Relaxed point defects in IrLa31O48 (R-3)

Each is one defect in a periodic cell, named by the atoms that it adds and removes. Nearby atoms may have rearranged, and its site needn't be the most stable one. Unless it was free, the lattice is the bulk crystal's, which may come from another functional.

La in place of one O atom (IrLa32O47, charge -4, atomic moments summing to 0.5 μB), loosely relaxed in r2SCAN:
80
Lattice="7.9963 4.6167 6.5483 -7.9963 4.6167 6.5483 0 -9.2334 6.5483" pbc="T T T"
La -0.012 0.302 0.432
La 0.032 -4.534 3.274
La -2.181 -0.97 3.526
La 0.248 2.385 3.52
La 1.98 -1.372 3.608
O -0.202 -2.265 4.01
O 2.156 0.968 4.026
O -1.927 1.37 3.961
O 0.317 -4.595 5.707
O 3.89 2.641 5.761
O -4.159 2.226 5.869
O 1.871 -1.285 6.05
O 0.194 2.264 5.962
O -2.061 -0.912 6.064
La -1.835 -5.764 6.4
La 2.238 1.096 6.449
La -2.028 1.461 6.409
La 6.006 1.515 6.388
La -0.235 -2.397 6.458
La 4.076 -2.257 6.62
La -4.01 -2.28 6.682
La 2.029 -5.891 6.821
O 4.321 0.049 7.34
O -2.153 3.736 7.339
O -2.159 -3.637 7.411
O -0.146 -6.695 7.72
O 6.101 3.454 7.79
O 0.089 -2.141 8.816
O -1.946 1.015 8.776
O 1.857 1.188 8.786
O 0.279 4.273 8.756
O 3.833 -2.517 9.027
O 3.789 4.537 9.028
O -4.157 -2.003 9.118
O -5.856 1.038 9.097
O 2.213 -5.503 9.188
La -0.007 6.57 9.474
La -1.773 3.319 9.649
La 3.796 -0.053 9.675
La -2.051 -3.185 9.797
La 0.021 0.056 9.861
La 3.768 6.824 9.93
La -3.91 6.933 9.879
La 1.794 -3.317 10.027
La -3.804 0.176 10.04
La 2.019 3.371 10.125
O -3.821 -4.667 10.508
O -0.274 -4.571 10.609
O 5.882 -0.798 10.563
O -2.147 5.426 10.582
O 1.825 5.651 10.701
O 4.094 2.031 10.809
O -3.785 2.543 10.769
O -1.837 -1.045 10.909
O 1.967 -0.967 10.89
O -0.08 2.213 10.995
Ir -0.324 7.949 11.655
O 6.013 -3.373 12.148
O -6.073 -3.26 12.192
O 2.156 -3.705 12.328
O -4.274 0.086 12.407
O 2.196 3.68 12.603
La -4.047 -4.549 12.873
La -0.076 -4.588 13.005
La 1.749 5.954 13.016
La 4.252 -4.453 13.316
La 2.055 -1.361 13.257
La -2.195 -1.033 13.308
La 0.242 2.477 13.356
O -0.144 -2.225 13.601
O 2.056 0.983 13.742
O -1.829 1.358 13.755
O -0.287 4.76 13.93
O -3.921 -2.514 14.045
O 4.191 -2.062 14.002
O 1.859 -1.243 15.583
O -2.115 -0.898 15.708
O 0.206 2.34 15.827
La 2.104 0.953 16.32
La -1.929 1.373 16.297

Ir in place of one O atom (Ir2La31O47, charge +1, atomic moments summing to 1.9 μB), loosely relaxed in r2SCAN:
80
Lattice="7.9963 4.6167 6.5483 -7.9963 4.6167 6.5483 0 -9.2334 6.5483" pbc="T T T"
Ir 0.053 0.019 0.056
Ir 1.55 0.16 1.864
La -2.109 -0.964 3.426
O 2.143 0.808 3.729
La 2.025 -1.725 3.774
O -1.89 1.371 3.912
O -0.255 -2.381 3.953
O 0.297 -4.755 5.703
O 3.913 2.612 5.654
O -4.261 2.142 5.775
O -2.047 -0.93 5.939
O 0.24 2.25 5.883
O 1.857 -1.335 6.086
La -0.283 -2.507 6.418
La 2.262 1.027 6.369
La -2.005 1.431 6.378
La 6.016 1.554 6.366
La -3.996 -2.279 6.531
O -2.188 -3.727 7.294
O 4.351 0.057 7.285
O -2.14 3.752 7.288
O -0.245 -7.245 7.488
O 6.397 3.715 7.521
O -1.898 1.036 8.735
O 1.872 1.202 8.685
O 0.077 -2.208 8.761
O 2.105 -5.569 9.028
O 3.803 -2.542 8.973
O -4.094 -2.018 8.973
O -5.822 0.896 9.034
O 0.336 4.601 8.988
O 3.78 4.62 9.085
La -2.016 -3.211 9.642
La 3.798 -0.109 9.627
La -1.743 3.361 9.658
La 0.033 0.006 9.793
La 3.975 6.917 9.821
La 0.157 -6.788 9.992
La 1.786 -3.341 10
La -3.711 0.1 10.009
La 2.052 3.227 9.989
O 5.873 -0.874 10.499
O -3.735 -4.603 10.6
O 4.139 2.054 10.648
O -2.062 5.589 10.624
O -0.317 -4.577 10.666
O -3.677 2.49 10.764
O -1.815 -1.166 10.885
O 1.948 -0.999 10.882
O -0.043 2.193 10.875
O 5.803 -3.514 11.88
O -6.445 -3.675 11.978
O 0.176 7.458 12.163
O 2.121 -3.708 12.345
O -4.346 -0.015 12.335
O 2.15 3.822 12.346
La 6.18 -1.346 12.847
La -4.213 -4.732 12.89
La 0.016 -4.604 13.105
La -2.21 -1.029 13.242
La -3.932 2.284 13.163
La 0.228 2.471 13.244
La 4.243 -4.427 13.253
La -6.054 -1.534 13.258
La 2 -1.393 13.258
La 1.731 5.928 13.294
O -0.197 -2.26 13.73
O 2.061 0.984 13.672
O -1.822 1.301 13.652
O -3.871 -2.588 13.859
O -0.298 4.764 13.893
O 4.179 -2.059 13.986
O 1.869 -1.302 15.747
O -2.067 -0.985 15.732
O 0.219 2.285 15.719
La -0.189 -2.367 16.187
La 2.178 1.017 16.181
La -1.978 1.388 16.18
La -3.957 -2.302 16.314
La -0.028 4.569 16.36

Ir in place of one O atom (Ir2La31O47, charge +3, atomic moments summing to 1.9 μB), loosely relaxed in r2SCAN:
80
Lattice="7.9963 4.6167 6.5483 -7.9963 4.6167 6.5483 0 -9.2334 6.5483" pbc="T T T"
O 2.017 0.76 3.335
La -2.177 -0.996 3.465
O -0.225 -2.325 3.899
O -1.913 1.339 3.921
O 0.297 -4.726 5.686
O 3.858 2.599 5.658
O -4.232 2.165 5.752
O 0.261 2.207 5.844
O -2.054 -0.95 5.95
O 1.88 -1.306 5.962
La -0.248 -2.463 6.385
La 2.237 1.013 6.439
La -1.977 1.393 6.387
La 5.974 1.504 6.374
La -4.001 -2.274 6.557
La 0.103 4.598 6.577
Ir 7.758 4.648 6.632
La 1.989 -5.994 6.73
O -2.159 -3.722 7.271
O 4.324 0.03 7.314
O -2.032 3.713 7.287
O -0.362 -7.252 7.581
O 6.252 3.673 7.593
Ir -6.277 5.023 7.949
O 0.095 -2.172 8.733
O 1.859 1.192 8.702
O -1.907 1.031 8.756
O 2.087 -5.529 9.011
O 3.823 -2.561 8.998
O -4.118 -2.026 8.995
O -5.84 0.942 8.987
O 0.333 4.605 9.026
O 3.733 4.609 9.036
La -1.988 -3.184 9.611
La 3.794 -0.128 9.662
La -1.738 3.359 9.67
La 0.018 0.013 9.833
La 7.961 -0.013 9.796
La 3.977 6.9 9.789
La 0.102 -6.769 9.965
La 1.773 -3.321 9.992
La -3.732 0.121 9.997
La 2.031 3.22 10.015
La -5.968 2.993 10.179
O -3.72 -4.61 10.503
O 5.87 -0.946 10.545
O -2.112 5.587 10.618
O -0.329 -4.557 10.698
O 4.115 2.037 10.685
O -3.727 2.504 10.738
O -1.836 -1.161 10.897
O 1.945 -0.994 10.907
O -0.058 2.202 10.917
O 6.241 -3.799 11.979
O 0.024 7.467 12.226
O 2.168 -3.704 12.329
O -6.401 -3.836 12.446
O -4.32 -0.003 12.356
O 2.15 3.839 12.364
La -3.941 -4.746 12.8
La 6.2 -1.282 12.876
La -3.936 2.305 13.152
La 4.235 -4.444 13.267
La 1.991 -1.398 13.266
La -2.197 -1.02 13.256
La 0.242 2.476 13.273
La 1.721 5.968 13.253
O -0.202 -2.286 13.739
O -1.812 1.307 13.713
O 2.072 0.978 13.762
O -3.916 -2.598 13.905
O 4.194 -2.096 13.912
O -0.304 4.754 13.895
O -2.098 -0.982 15.737
O 1.859 -1.305 15.773
O 0.244 2.281 15.8
La -0.215 -2.377 16.189
La 2.197 1.002 16.159
La -1.951 1.379 16.179
La -3.955 -2.265 16.335

Ir in place of one O atom (Ir2La31O47, charge +5, atomic moments summing to 1.9 μB), loosely relaxed in r2SCAN:
80
Lattice="7.9963 4.6167 6.5483 -7.9963 4.6167 6.5483 0 -9.2334 6.5483" pbc="T T T"
Ir 1.451 0.68 1.544
O 2.209 0.71 3.25
La -2.171 -0.981 3.469
La 1.993 -1.655 3.661
O -0.246 -2.344 3.907
O -1.894 1.396 3.902
O 3.838 2.566 5.636
O 0.295 -4.768 5.724
O -4.26 2.18 5.807
O 0.268 2.239 5.849
O 1.863 -1.308 5.949
O -2.053 -0.937 5.932
La 5.94 1.417 6.343
La -0.262 -2.467 6.402
La -1.999 1.407 6.4
La -3.978 -2.306 6.533
La 2.234 1.01 6.473
Ir 7.673 4.501 6.467
La 0.061 4.654 6.602
O -2.15 -3.776 7.274
O 4.312 0.033 7.319
O -2.087 3.742 7.288
O -0.214 -7.628 7.549
O 6.215 3.569 7.469
O 0.085 -2.175 8.734
O -1.905 1.051 8.737
O 1.877 1.199 8.713
O 2.052 -5.533 8.982
O 3.822 -2.55 8.988
O -4.099 -2.019 8.964
O -5.857 0.939 8.995
O 0.334 4.609 9.007
O 3.75 4.625 9.054
La -2.007 -3.161 9.63
La 3.798 -0.119 9.684
La -1.742 3.361 9.674
La 0.02 0.022 9.814
La 7.942 -0.028 9.806
La 3.969 6.925 9.823
La 1.779 -3.292 9.987
La -3.717 0.13 9.97
La 2.029 3.226 10.007
La 0.094 -6.668 10.121
O -3.738 -4.567 10.607
O -2.108 5.603 10.583
O -0.345 -4.522 10.718
O 5.852 -0.96 10.651
O 4.137 2.055 10.659
O -3.751 2.52 10.714
O -1.832 -1.135 10.87
O 1.95 -0.988 10.899
O -0.056 2.203 10.911
O 6.189 -3.806 12.019
O 0.067 7.408 12.188
O 2.153 -3.702 12.33
O -4.283 0.047 12.338
O 2.17 3.79 12.368
O -6.529 -3.894 12.545
La -4.013 -4.709 12.856
La 6.227 -1.301 12.9
La -3.923 2.325 13.142
La -5.888 -1.285 13.24
La -2.133 -0.99 13.222
La 4.152 -4.477 13.28
La 2.035 -1.39 13.255
La 0.234 2.449 13.259
La 1.754 5.836 13.258
O -0.159 -2.252 13.734
O -1.818 1.336 13.728
O -3.838 -2.524 13.828
O 2.081 0.975 13.754
O 4.248 -2.116 13.932
O -0.305 4.726 13.897
O -2.047 -0.952 15.734
O 1.886 -1.284 15.767
O 0.234 2.281 15.807
La 2.206 1.03 16.124
La -0.184 -2.376 16.162
La -1.964 1.391 16.163
La -3.899 -2.213 16.315

Ir in place of one O atom (Ir2La31O47, charge -1), loosely relaxed in r2SCAN:
80
Lattice="7.9963 4.6167 6.5483 -7.9963 4.6167 6.5483 0 -9.2334 6.5483" pbc="T T T"
La -4.013 2.314 3.287
La -2.093 -0.967 3.399
La 0.221 2.356 3.414
La 2.031 -1.624 3.719
O 2.143 0.869 3.92
O -1.885 1.356 3.911
O -0.269 -2.385 3.955
O 0.302 -4.758 5.703
O 3.931 2.613 5.655
O -4.265 2.133 5.764
O 0.219 2.258 5.936
O -2.038 -0.929 5.955
O 1.845 -1.326 6.118
La 6.023 1.57 6.345
La -0.27 -2.509 6.408
La 2.264 1.043 6.368
La -2.012 1.44 6.37
La -4.293 4.513 6.415
La -3.987 -2.26 6.537
La 4.037 -2.328 6.61
La -6.29 1.377 6.757
O -2.193 -3.726 7.293
O 4.353 0.055 7.299
O -2.142 3.747 7.288
O -0.24 -7.182 7.521
O 6.337 3.664 7.531
Ir -6.346 4.78 8.419
O -1.901 1.023 8.73
O 1.874 1.207 8.724
O 0.083 -2.22 8.763
O 2.14 -5.563 9.045
O 3.8 -2.538 8.979
O -4.094 -2.018 8.977
O -5.822 0.896 9.039
O 0.335 4.588 8.971
O 3.77 4.624 9.096
La -2.011 -3.226 9.648
La 3.805 -0.109 9.628
La -1.759 3.349 9.64
La -4.001 6.803 9.702
La 0.036 -0.004 9.787
La 1.789 -3.367 10.005
La -3.731 0.114 10.014
La 2.046 3.237 10.003
O 5.883 -0.868 10.492
O -3.733 -4.613 10.592
O -0.305 -4.597 10.646
O -2.066 5.552 10.597
O 4.137 2.056 10.659
O -3.658 2.484 10.779
O -1.813 -1.164 10.873
O 1.95 -1.006 10.886
O -0.045 2.184 10.884
O 5.732 -3.488 11.861
O -6.377 -3.619 11.961
O 0.143 7.357 12.08
O -4.347 0.003 12.329
O 2.111 -3.714 12.352
O 2.147 3.836 12.356
La 6.194 -1.358 12.859
Ir -7.965 -4.604 13.079
La -0.012 -4.604 13.079
La -2.202 -1.001 13.238
La 4.243 -4.452 13.252
La -6.065 -1.577 13.268
La 2.004 -1.401 13.262
La 0.236 2.489 13.253
O -0.191 -2.249 13.705
O 2.068 0.987 13.655
O -1.825 1.339 13.655
O -3.819 -2.546 13.771
O -0.295 4.769 13.909
O 4.179 -2.058 13.996
O 1.867 -1.305 15.744
O -2.076 -0.991 15.721
O 0.223 2.283 15.719
La -0.208 -2.369 16.192
La 2.185 1.013 16.2
La -1.981 1.379 16.176
La -0.008 4.579 16.369

Ir in place of one O atom (Ir2La31O47, charge -3), loosely relaxed in r2SCAN:
80
Lattice="7.9963 4.6167 6.5483 -7.9963 4.6167 6.5483 0 -9.2334 6.5483" pbc="T T T"
La -2.135 -1.031 3.394
La 0.232 2.283 3.408
La 2.066 -1.519 3.691
O -1.861 1.266 3.895
O -0.265 -2.357 3.951
O 2.022 0.967 4.14
O 0.312 -4.78 5.719
O -4.166 2.061 5.667
O 3.958 2.586 5.684
O -2.035 -0.98 5.959
O 0.207 2.237 5.981
O 1.855 -1.306 6.175
La -0.228 -2.527 6.384
La 2.272 1.058 6.444
La -1.981 1.374 6.366
La 6.061 1.579 6.355
La -4.003 -2.271 6.543
La 4.016 -2.342 6.611
La 0.048 4.583 6.552
La -6.21 1.57 6.806
O -2.174 -3.745 7.26
O 4.379 0.035 7.344
O -2.019 3.685 7.256
O -0.255 -7.213 7.538
O 6.302 3.679 7.56
Ir -5.976 4.234 7.92
O -1.912 0.979 8.74
O 0.109 -2.25 8.767
O 1.855 1.178 8.811
O 2.118 -5.675 9.037
O 3.794 -2.574 8.97
O -4.086 -2.035 8.974
O 0.33 4.568 8.993
O -5.809 0.861 9.115
O 3.73 4.574 9.092
La -1.992 -3.26 9.605
La 3.81 -0.15 9.648
La -1.82 3.331 9.616
La -4.071 6.637 9.69
La -7.953 -0.017 9.818
La 0.019 -0.021 9.829
La 3.985 6.879 9.81
La 1.816 -3.438 9.999
La -3.764 0.098 10.046
La 2.019 3.226 10.052
O -3.705 -4.678 10.386
O 5.911 -0.833 10.466
O -0.293 -4.636 10.649
O -2.076 5.505 10.617
O 4.122 2.012 10.681
O -3.657 2.451 10.826
O -1.814 -1.215 10.889
O 1.935 -1.072 10.887
O -0.085 2.175 10.904
O -6.489 -3.557 11.844
O 5.426 -3.346 11.762
O 0.087 7.358 12.053
O 2.113 -3.743 12.347
O -4.346 -0.027 12.356
O 2.176 3.802 12.368
La -3.992 -4.715 12.841
La 6.186 -1.38 12.837
Ir 7.898 -4.538 13.016
La 4.236 -4.493 13.247
La -6.083 -1.678 13.242
La 2 -1.423 13.267
La -2.203 -0.993 13.263
La 0.242 2.556 13.258
O 2.042 0.965 13.628
O -0.198 -2.277 13.697
O -1.823 1.351 13.659
O -3.809 -2.533 13.784
O -0.262 4.826 13.941
O 4.171 -2.061 13.997
O 1.846 -1.357 15.733
O -2.093 -1.012 15.731
O 0.239 2.303 15.677
La -0.234 -2.386 16.222
La 2.177 0.97 16.18
La -1.956 1.364 16.169

Ir in place of one O atom (Ir2La31O47, charge +2, atomic moments summing to 1 μB), loosely relaxed in r2SCAN:
80
Lattice="7.9963 4.6167 6.5483 -7.9963 4.6167 6.5483 0 -9.2334 6.5483" pbc="T T T"
La -2.163 -0.99 3.429
O 2.023 0.78 3.448
O -0.231 -2.338 3.907
O -1.902 1.343 3.914
O 3.85 2.594 5.618
O 0.309 -4.751 5.691
O -4.231 2.161 5.762
O 0.251 2.22 5.853
O 1.865 -1.313 5.97
O -2.047 -0.949 5.954
La -0.25 -2.482 6.382
La 2.232 1.013 6.395
La -1.981 1.401 6.381
La 5.967 1.508 6.364
La -3.99 -2.267 6.554
La 0.084 4.605 6.567
Ir 7.744 4.625 6.571
O -2.166 -3.727 7.276
O 4.312 0.025 7.298
O -2.039 3.713 7.304
O -0.333 -7.263 7.569
O 6.168 3.595 7.569
Ir -6.289 5.003 8.033
O 0.097 -2.178 8.732
O -1.903 1.03 8.749
O 1.862 1.201 8.686
O 2.103 -5.528 8.992
O 3.817 -2.554 8.998
O -4.117 -2.025 8.996
O -5.837 0.93 8.987
O 0.337 4.602 9.017
O 3.728 4.632 9.074
La -1.994 -3.189 9.616
La 3.795 -0.119 9.644
La -1.735 3.35 9.672
La 0.027 0.015 9.813
La 7.967 -0.013 9.803
La 3.985 6.915 9.812
La 0.123 -6.783 9.953
La 1.775 -3.326 9.992
La -3.732 0.126 9.996
La 2.036 3.223 10.013
La -5.971 3.002 10.166
O -3.732 -4.59 10.541
O 5.868 -0.926 10.541
O -2.109 5.583 10.587
O -0.324 -4.558 10.684
O 4.119 2.042 10.68
O -3.72 2.506 10.739
O -1.824 -1.155 10.877
O 1.95 -0.986 10.9
O -0.049 2.193 10.922
O 6.111 -3.723 11.989
O 0.025 7.434 12.192
O 2.15 -3.696 12.327
O -4.324 -0.002 12.341
O 2.151 3.841 12.365
O -6.378 -3.919 12.511
La -3.989 -4.725 12.869
La 6.203 -1.315 12.88
La -3.954 2.296 13.148
La -2.163 -0.988 13.24
La 4.227 -4.455 13.275
La -5.996 -1.437 13.276
La 2 -1.397 13.264
La 0.249 2.483 13.279
La 1.717 5.984 13.257
O -0.186 -2.277 13.733
O -1.814 1.346 13.713
O 2.08 0.981 13.767
O -3.816 -2.533 13.85
O 4.188 -2.086 13.936
O -0.301 4.752 13.899
O -2.074 -0.97 15.741
O 1.866 -1.298 15.773
O 0.25 2.279 15.815
La -0.21 -2.373 16.192
La 2.2 1 16.167
La -1.958 1.384 16.2
La -3.947 -2.28 16.302

Ir in place of one O atom (Ir2La31O47, charge +4, atomic moments summing to 2.7 μB), loosely relaxed in r2SCAN:
80
Lattice="7.9963 4.6167 6.5483 -7.9963 4.6167 6.5483 0 -9.2334 6.5483" pbc="T T T"
O 2.021 0.807 3.415
La -2.165 -0.984 3.461
La 2.01 -1.612 3.651
O -0.228 -2.338 3.906
O -1.892 1.37 3.904
O 3.846 2.58 5.63
O 0.304 -4.777 5.717
O -4.251 2.174 5.784
O -2.046 -0.946 5.934
O 0.249 2.24 5.855
O 1.866 -1.316 5.957
La -0.254 -2.48 6.392
La 2.227 1.014 6.429
La -1.996 1.403 6.391
La 5.939 1.453 6.351
La -3.978 -2.294 6.54
Ir 7.7 4.545 6.498
La 0.064 4.636 6.581
O -2.152 -3.767 7.273
O 4.314 0.032 7.306
O -2.07 3.73 7.296
O 6.218 3.606 7.495
O -0.22 -7.554 7.565
Ir -6.419 5.131 8.05
O 0.088 -2.173 8.73
O -1.905 1.044 8.743
O 1.872 1.202 8.698
O 2.081 -5.518 8.973
O 3.824 -2.545 8.992
O -4.109 -2.016 8.974
O -5.85 0.953 8.994
O 0.339 4.606 9.008
O 3.75 4.622 9.056
La -1.999 -3.171 9.625
La 3.794 -0.121 9.666
La -1.731 3.356 9.673
La 0.025 0.018 9.813
La 7.957 -0.021 9.809
La 3.977 6.915 9.817
La 1.775 -3.303 9.988
La -3.725 0.136 9.979
La 2.038 3.223 10.007
La 0.124 -6.73 10.059
O -3.738 -4.577 10.572
O 5.86 -0.945 10.622
O -2.111 5.592 10.59
O -0.33 -4.538 10.698
O 4.137 2.051 10.663
O -3.741 2.525 10.719
O -1.831 -1.139 10.873
O 1.95 -0.983 10.902
O -0.047 2.2 10.917
O 6.153 -3.759 12.017
O 0.028 7.455 12.175
O 2.148 -3.695 12.33
O -4.303 0.027 12.342
O 2.168 3.815 12.37
O -6.48 -3.959 12.517
La -3.994 -4.717 12.852
La 6.23 -1.32 12.895
La -3.933 2.317 13.144
La -2.147 -0.986 13.231
La 4.171 -4.463 13.273
La -5.915 -1.353 13.256
La 2.021 -1.392 13.26
La 0.244 2.466 13.27
La 1.743 5.891 13.262
O -0.173 -2.257 13.735
O -1.814 1.343 13.725
O -3.828 -2.532 13.838
O 2.082 0.978 13.762
O 4.23 -2.101 13.935
O -0.303 4.746 13.899
O -2.072 -0.962 15.744
O 1.874 -1.292 15.775
O 0.238 2.28 15.816
La 2.203 1.02 16.136
La -0.201 -2.379 16.158
La -1.966 1.387 16.179
La -3.935 -2.254 16.312

Ir in place of one O atom (Ir2La31O47, charge -2, atomic moments summing to 0.7 μB), loosely relaxed in r2SCAN:
80
Lattice="7.9963 4.6167 6.5483 -7.9963 4.6167 6.5483 0 -9.2334 6.5483" pbc="T T T"
La -2.123 -1.021 3.389
La 0.245 2.278 3.411
La 2.045 -1.523 3.705
O -1.861 1.28 3.888
O -0.249 -2.357 3.96
O 2.073 0.952 4.116
O 0.312 -4.766 5.72
O -4.191 2.065 5.669
O 3.958 2.607 5.674
O -2.044 -0.967 5.947
O 0.209 2.237 5.97
O 1.858 -1.323 6.148
La -0.241 -2.513 6.391
La 2.275 1.056 6.437
La -1.99 1.388 6.36
La 6.054 1.578 6.351
La -4.001 -2.278 6.545
La 0.028 4.587 6.539
La 4.031 -2.338 6.611
La -6.243 1.503 6.798
O -2.174 -3.738 7.271
O 4.37 0.035 7.337
O -2.073 3.707 7.268
O -0.229 -7.215 7.533
O 6.304 3.686 7.54
Ir -6.147 4.188 7.913
O -1.913 0.988 8.737
O 0.101 -2.232 8.765
O 1.856 1.178 8.799
O 2.122 -5.661 9.037
O 3.806 -2.579 8.987
O -4.09 -2.033 8.975
O 0.333 4.565 8.982
O -5.818 0.846 9.113
O 3.746 4.587 9.084
La -1.996 -3.248 9.608
La 3.802 -0.143 9.648
La -1.774 3.323 9.63
La -4.039 6.728 9.734
La -7.967 -0.02 9.824
La 0.02 -0.016 9.828
La 3.993 6.892 9.802
La 1.796 -3.42 9.99
La -3.759 0.099 10.043
La 2.032 3.223 10.038
O -3.712 -4.658 10.443
O 5.892 -0.873 10.498
O -0.296 -4.64 10.639
O -2.088 5.509 10.606
O 4.135 2.021 10.671
O -3.664 2.474 10.803
O -1.817 -1.211 10.895
O 1.934 -1.062 10.886
O -0.072 2.179 10.903
O -6.47 -3.548 11.858
O 5.721 -3.479 11.857
O 0.064 7.36 12.028
O 2.119 -3.737 12.33
O -4.342 -0.028 12.363
O 2.173 3.802 12.365
La -4.093 -4.742 12.841
La 6.206 -1.36 12.855
Ir 7.896 -4.533 12.987
La 4.245 -4.47 13.249
La -6.072 -1.642 13.242
La 1.996 -1.419 13.262
La -2.215 -1.015 13.264
La 0.243 2.535 13.262
O 2.044 0.965 13.632
O -0.201 -2.277 13.692
O -1.821 1.329 13.663
O -3.836 -2.569 13.82
O -0.275 4.81 13.935
O 4.179 -2.067 13.964
O 1.855 -1.355 15.731
O -2.108 -1.012 15.738
O 0.231 2.299 15.688
La -0.232 -2.39 16.208
La 2.177 0.977 16.168
La -1.952 1.366 16.18
